Relaxed point defects in CdSb2O6 (P-31m)

Each is one defect in a periodic cell, named by the atoms that it adds and removes. Nearby atoms may have rearranged, and its site needn't be the most stable one. Unless it was free, the lattice is the bulk crystal's, which may come from another functional.

One O vacancy (Cd8O47Sb16), relaxed in r2SCAN:
71
Lattice="10.5209 0 0 -15.7814 -9.1114 0 2.6302 -4.5557 -9.655" pbc="T T T"
Cd -5.254 -9.107 -9.644
Cd 0.004 -9.117 -9.642
O -8.786 -12.021 -8.35
O -3.556 -12.032 -8.325
O -6.187 -10.774 -8.333
O -0.931 -10.83 -8.345
O -3.3 -9.129 -8.336
O 1.962 -9.095 -8.338
O -0.928 -7.45 -8.333
O 4.333 -7.392 -8.344
O 1.707 -6.192 -8.327
O 6.992 -6.203 -8.345
O 9.858 -4.558 -8.328
Sb -10.469 -12.242 -7.25
Sb -7.871 -10.626 -7.262
Sb -2.581 -10.65 -7.257
Sb -2.61 -7.597 -7.262
Sb 2.68 -7.575 -7.256
Sb -5.236 -12.146 -7.242
Sb 0.028 -6.079 -7.242
Sb 5.311 -5.986 -7.244
O -6.897 -11.982 -6.169
O -9.555 -10.801 -6.215
O -4.255 -10.781 -6.178
O -7.151 -9.107 -6.182
O -1.898 -9.118 -6.178
O -4.291 -7.424 -6.208
O 1.003 -7.447 -6.182
O -1.633 -6.247 -6.166
O 3.609 -6.187 -6.171
O 0.713 -4.555 -6.153
O 3.612 -2.921 -6.169
O 6.091 -4.559 -6.03
Cd -5.235 -9.102 -4.859
Cd -0.002 -9.125 -4.86
Cd -2.574 -4.569 -4.809
Cd 2.62 -4.542 -4.823
O -8.619 -9.11 -3.53
O -3.341 -9.114 -3.479
O -6.23 -7.452 -3.505
O -0.977 -7.458 -3.471
O -3.605 -6.244 -3.471
O 1.64 -6.21 -3.512
O -0.716 -4.55 -3.487
O 4.526 -4.562 -3.48
O 1.652 -2.879 -3.474
O 6.904 -2.892 -3.509
O 4.281 -1.659 -3.478
O 9.553 -1.657 -3.497
Sb -7.915 -7.584 -2.457
Sb 7.864 -1.525 -2.452
Sb -2.645 -7.6 -2.389
Sb -5.275 -6.081 -2.41
Sb -0.018 -6.071 -2.409
Sb -0.016 -3.028 -2.403
Sb 5.244 -3.045 -2.415
Sb 2.618 -1.516 -2.392
O -7.25 -9.11 -1.366
O -9.564 -7.441 -1.351
O -12.494 -9.114 -1.272
O -4.329 -7.468 -1.315
O -6.948 -6.24 -1.343
O -1.683 -6.218 -1.323
O -4.563 -4.562 -1.337
O 0.694 -4.551 -1.334
O -1.689 -2.875 -1.341
O 3.579 -2.892 -1.324
O 6.212 -1.669 -1.349
O 0.937 -1.648 -1.316
Cd -5.415 -9.11 -0.094
Cd -10.462 -9.113 -0.015
